Relaxed structures: amorphous La75Ti25 oxide

A learned potential made each cell by melting and quenching, and DFT then relaxed it at 0 K.

A cell of the glass, with its volume free (La28O62Ti10), relaxed in r2SCAN+rVV10:
100
Lattice="11.6163 0 0 0 11.6163 0 0 0 11.6163" pbc="T T T"
O 4.965 8.41 0.135
La 11.475 5.362 0.171
O 1.109 3.203 0.33
O 4.311 5.109 0.296
La 2.981 7.102 0.387
O 0.686 7.812 0.473
O 4.158 11.02 0.768
La 10.244 2.204 0.948
O 6.781 10.185 0.971
O 3.598 2.654 1.063
La 1.676 10.947 1.299
La 5.856 3.744 1.396
O 8.152 3.322 1.53
La 8.236 8.454 1.604
Ti 4.955 9.525 1.647
O 7.049 6.027 1.832
La 7.3 0.613 1.862
O 0.286 1.017 2.107
O 10.89 4.136 2.167
O 1.996 5.761 2.253
O 3.247 8.937 2.256
O 9.243 1.107 2.709
La 1.544 2.762 2.712
O 6.041 8.284 2.681
O 0.427 9.829 2.727
O 9.86 7.06 2.864
La 0.529 7.607 2.891
O 2.782 0.609 3.113
La 8.923 4.759 3.131
O 5.698 2.03 3.153
O 5.372 10.803 3.378
Ti 6.061 6.574 3.453
Ti 4.484 0.736 3.638
O 5.204 4.847 3.563
O 8.533 9.985 3.787
La 10.661 11.399 3.816
La 2.952 5.515 4.538
O 1.223 3.888 4.733
O 7.391 6.531 4.663
O 4.685 7.224 4.698
La 3.421 9.257 4.754
O 1.751 7.532 4.9
O 0.624 1.258 5.096
O 8.362 3.405 5.051
La 9.368 8.118 5.096
O 4.643 1.021 5.421
La 5.742 3.236 5.447
La 7.155 10.965 5.585
O 11.073 9.569 5.663
O 9.504 0.604 5.87
Ti 0.948 2.673 6.085
O 3.623 3.899 6.148
O 5.144 9.886 6.245
Ti 8.935 2.303 6.338
O 7.873 8.988 6.649
O 2.142 10.204 6.639
O 7.234 1.605 6.707
La 5.997 7.519 6.691
O 10.888 2.984 6.802
O 10.315 7.1 6.988
La 0.946 7.987 7.118
La 11.527 11.335 7.094
O 5.844 5.009 7.235
O 3.492 7.584 7.353
La 3.806 11.595 7.435
O 1.687 1.657 7.597
O 1.192 5.439 7.574
O 8.559 3.43 7.978
La 10.548 5.088 8.093
La 3.27 4.942 8.274
Ti 7.204 4.618 8.377
O 7.959 6.207 8.651
La 9.004 8.427 8.82
O 11.225 9.591 8.797
O 10.328 0.867 8.913
O 5.802 8.238 8.918
O 5.671 0.629 9.025
Ti 3.773 8.31 8.998
O 3.94 10.165 9.347
O 8.404 10.665 9.345
La 7.72 1.534 9.481
La 0.555 2.214 9.651
O 1.925 8.329 9.691
O 4.058 6.655 9.798
O 10.888 6.988 9.849
O 3.096 3.028 9.915
O 6.543 4.112 9.946
O 10.645 3.888 10.196
La 6.258 10.053 10.284
Ti 10.16 11.177 10.337
Ti 0.153 8.46 10.39
O 1.872 5.368 10.735
La 6.234 6.493 10.748
La 4.28 1.101 10.856
O 0.257 0.278 10.958
O 7.831 8.09 10.954
O 10.374 9.509 11.21
O 9.014 0.562 11.388
Ti 2.836 3.926 11.492
O 6.3 1.616 11.57

A cell of the glass, with its volume free (La28O62Ti10), relaxed in r2SCAN+rVV10:
100
Lattice="11.4731 0 0 0 11.4731 0 0 0 11.4731" pbc="T T T"
Ti 6.795 0.884 0.164
La 7.969 6.961 0.229
O 1.815 8.43 0.245
La 9.197 3.277 0.374
La 11.391 7.13 0.412
O 7.448 10.587 0.502
La 1.839 3.534 0.626
O 4.996 0.376 0.692
La 5.541 3.771 0.872
O 10.119 9.202 1.001
La 5.264 9.534 1.092
O 10.446 0.602 1.646
O 7.139 1.996 1.639
O 1.174 5.544 1.616
La 0.885 10.405 1.577
O 6.808 5.501 1.948
O 9.669 6.191 1.95
O 4.264 7.457 1.858
O 3.76 2.747 2.108
O 7.055 8.11 2.148
O 3.187 10.199 2.412
La 8.66 10.388 2.556
O 0.8 2.884 2.818
Ti 5.684 6.697 2.758
O 9.603 3.059 2.879
La 4.249 0.61 3.04
Ti 10.907 1.449 3.144
O 6.252 10.792 3.18
La 11.178 4.911 3.307
O 0.401 8.648 3.291
O 0.776 0.245 3.623
O 4.636 5.423 3.581
La 2.634 7.857 3.654
La 8.483 6.75 3.84
La 2.954 3.963 3.961
O 9.495 0.656 4.236
La 7.761 2.432 4.157
O 1.613 5.871 4.328
O 9.155 8.92 4.286
O 6.238 7.273 4.508
Ti 10.973 8.606 4.897
O 7.875 4.692 4.989
O 5.267 3.129 5.06
La 6.217 9.781 5.26
O 2.651 1.753 5.386
O 10.446 6.877 5.411
O 3.626 9.504 5.373
O 5.144 0.457 5.548
O 0.058 3.974 5.602
O 3.62 6.757 5.797
La 1.579 10.988 5.847
La 5.651 5.406 5.939
O 1.223 8.407 5.867
O 10.749 10.127 6.061
Ti 4.392 1.947 6.155
Ti 9.496 0.147 6.427
O 8.646 1.925 6.363
Ti 1.178 2.842 6.418
O 2.865 4.07 6.454
O 7.984 10.653 6.534
O 0.158 1.345 6.61
La 1.267 6.12 6.618
Ti 3.666 8.233 6.752
La 9.317 4.294 6.87
O 5.431 8.426 7.101
O 7.008 3.854 7.792
O 4.592 2.107 7.944
O 7.827 6.344 7.933
O 10.805 5.792 8.035
La 9.654 7.889 8.005
O 0.989 3.47 8.136
O 2.132 11.317 8.15
O 9.724 0.181 8.299
O 2.727 7.689 8.268
O 5.057 5.616 8.545
La 7.591 1.676 8.598
O 9.75 3.343 8.922
La 3.282 3.973 8.895
Ti 6.784 5.213 8.947
La 0.241 1.431 9.198
La 6.176 9.085 9.191
La 1.664 9.481 9.503
O 6.419 11.341 9.517
Ti 11.113 4.684 9.591
O 11.047 8.522 9.577
La 4.113 0.581 9.827
O 8.332 8.564 9.803
O 1.311 5.391 10.089
O 2.497 2.203 10.204
O 4.073 9.666 10.265
O 5.964 2.249 10.57
La 9.544 10.461 10.595
O 7.275 4.814 10.688
O 9.988 5.569 10.695
O 8.539 1.325 10.796
O 0.456 11.121 10.758
La 3.545 6.963 10.875
O 5.828 7.565 10.933
O 11.3 3.15 10.965
O 3.815 4.72 11.204

A cell of the glass, with its volume free (La28O60Ti9), relaxed in r2SCAN+rVV10:
97
Lattice="11.3667 0 0 0 11.3667 0 0 0 11.3667" pbc="T T T"
La 1.989 6.354 0.019
O 9.617 7.392 0.06
La 8.035 2.622 0.151
O 3.504 1.799 0.407
Ti 5.004 8.952 0.571
O 7.482 0.249 0.75
O 3.219 4.442 0.841
O 1.27 8.553 0.862
Ti 10.015 5.336 0.98
O 6.719 8.474 0.999
La 11.312 0.261 1.153
O 6.315 4.512 1.213
O 0.977 2.271 1.676
Ti 2.707 2.893 1.716
O 9.358 10.127 1.832
O 9.775 3.783 1.862
O 0.366 6.032 2.034
La 5.236 0.708 2.059
O 4.45 9.756 2.073
La 10.604 8.155 2.184
O 8.927 6.296 2.304
Ti 8.326 0.284 2.395
O 7.484 2.076 2.564
O 4.116 2.55 2.925
La 4.552 4.987 2.902
O 2.113 4.218 3.148
O 0.619 10.463 3.083
La 7.806 4.442 3.294
O 3.069 6.858 3.252
La 7.151 8.488 3.354
O 9.795 0.942 3.489
La 2.562 9.429 3.457
O 7.126 10.964 3.48
Ti 1.421 5.972 3.554
O 6.205 6.402 3.775
La 0.057 2.944 4.096
O 0.652 7.701 4.236
O 4.034 11.36 4.282
O 9.147 8.421 4.436
La 10.452 10.335 4.927
O 6.444 3.483 5.045
O 0.583 5.094 4.961
O 9.416 3.955 5.088
La 7.949 1.563 5.196
O 5.856 9.217 5.189
La 4.285 2.393 5.484
O 3.934 4.863 5.529
La 4.476 7.152 5.495
La 10.163 6.539 5.615
O 3.199 9.219 5.744
O 1.844 2.43 5.812
Ti 4.707 10.495 5.868
O 5.919 0.721 6.029
O 10.549 1.98 6.343
O 8.802 11.056 6.328
O 0.588 10.833 6.691
Ti 1.632 0.988 6.943
O 6.192 7.054 7.01
O 3.341 0.476 7.11
Ti 9.671 3.518 7.066
La 2.072 4.796 7.199
O 10.011 8.365 7.249
La 7.734 9.028 7.201
La 6.505 4.728 7.257
O 8.887 5.311 7.326
O 0.407 6.354 7.301
La 1.393 8.476 7.385
O 3.219 6.936 7.53
O 8.191 2.535 7.623
O 5.363 10.044 7.714
O 4.94 2.993 7.887
La 10.124 0.429 8.388
La 6.331 0.91 8.365
O 10.911 3.837 8.365
O 1.277 1.367 8.691
La 4.907 7.919 8.869
O 8.129 10.877 8.948
La 10.197 6.415 9.178
O 2.456 9.551 9.231
O 5.818 5.506 9.448
O 2.376 4.42 9.507
O 7.378 8.058 9.457
O 0.846 7.645 9.71
La 3.318 0.207 9.771
La 0.573 3.065 10.31
La 4.564 3.755 10.252
O 10.783 10.111 10.301
O 6.124 2.038 10.367
Ti 1.057 9.34 10.555
O 10.087 1.595 10.679
O 5.101 10.174 10.652
O 8.833 4.824 10.925
La 8.378 9.647 10.893
O 0.024 5.184 10.997
La 7.095 6.333 11.256
O 4.317 7.399 11.263
O 1.758 11.024 11.276
